Relaxed structures: Fm-3m PbSe(111) on Immm CsO(010)

2 cells of PbSe(111) on 1 of CsO(010), with [1-10] along [100]; the film is strained by −0.5% and −1.5% in the plane and +1.3% along its normal. The learned potential PET-MAD placed the film on the substrate, for up to three pairs of terminations. DFT then relaxed up to 6 Å on each side of the interface, with the rest of the substrate held and the rest of the film rigid, and the same atoms of each slab alone.

The interface (12 Cs, 12 O, 14 Pb and 14 Se atoms), relaxed in r2SCAN+rVV10:
52
Lattice="4.2807 0 0 0 7.4847 0 0 0 57.6" pbc="T T F"
O 4.278 0.007 6.839
Cs 2.135 1.794 7.385
Cs 2.141 5.698 7.377
O 4.28 7.48 8.342
O 2.139 3.741 9.872
Cs 0.001 1.9 10.653
Cs 4.277 5.59 10.652
O 2.14 3.742 11.383
O 0 0 13.068
Cs 2.14 1.863 13.822
Cs 2.14 5.622 13.822
O 0 0 14.575
O 2.14 3.742 16.26
Cs 0 1.88 17.014
Cs 0 5.605 17.014
O 2.14 3.742 17.767
O 0.005 0.062 19.451
Cs 2.146 5.58 20.026
Cs 2.146 1.779 20.576
O 0.006 7.256 20.908
O 2.151 3.574 22.985
Cs 0.01 5.613 23.105
O 2.151 4.153 24.352
Cs 0.011 2.185 24.699
Pb 2.152 5.688 26.225
Se 2.152 0.795 27.646
Se 0.011 4.458 27.626
Pb 0.011 7.07 29.36
Pb 2.152 3.174 29.522
Se 0.011 2.006 31.226
Se 2.152 5.735 31.261
Pb 2.152 0.742 33.028
Pb 0.012 4.484 33.028
Se 2.152 3.237 34.825
Se 0.012 6.979 34.825
Pb 0.012 1.99 36.623
Pb 2.152 5.732 36.623
Se 2.152 0.742 38.421
Se 0.012 4.484 38.421
Pb 2.152 3.237 40.218
Pb 0.012 6.979 40.218
Se 0.012 1.99 42.016
Se 2.152 5.732 42.016
Pb 2.152 0.742 43.814
Pb 0.012 4.484 43.814
Se 0.014 7.022 45.57
Se 2.155 3.171 45.653
Pb 0.016 1.955 47.351
Pb 2.156 5.657 47.5
Se 0.017 4.517 49.186
Se 2.157 0.627 49.332
Pb 0.017 6.811 50.71

The strained slab of Fm-3m PbSe(111) alone (14 Pb and 14 Se atoms), relaxed in r2SCAN+rVV10:
28
Lattice="4.2807 0 0 0 7.4847 0 0 0 38.4" pbc="T T F"
Pb 2.153 5.932 6.993
Se 0.013 4.589 8.321
Se 2.152 0.779 8.455
Pb 0.012 7.096 10.137
Pb 2.152 3.301 10.301
Se 0.011 2.061 11.979
Se 2.153 5.742 12.047
Pb 2.152 0.773 13.809
Pb 0.012 4.516 13.809
Se 2.152 3.268 15.607
Se 0.012 7.01 15.607
Pb 0.012 2.021 17.404
Pb 2.152 5.763 17.404
Se 2.152 0.773 19.202
Se 0.012 4.516 19.202
Pb 2.152 3.268 21
Pb 0.012 7.01 21
Se 0.012 2.021 22.797
Se 2.152 5.763 22.797
Pb 2.152 0.773 24.595
Pb 0.012 4.516 24.595
Se 2.155 3.202 26.435
Se 0.014 7.053 26.351
Pb 0.017 1.986 28.132
Pb 2.156 5.688 28.281
Se 0.018 4.548 29.967
Se 2.157 0.658 30.114
Pb 0.017 6.842 31.491
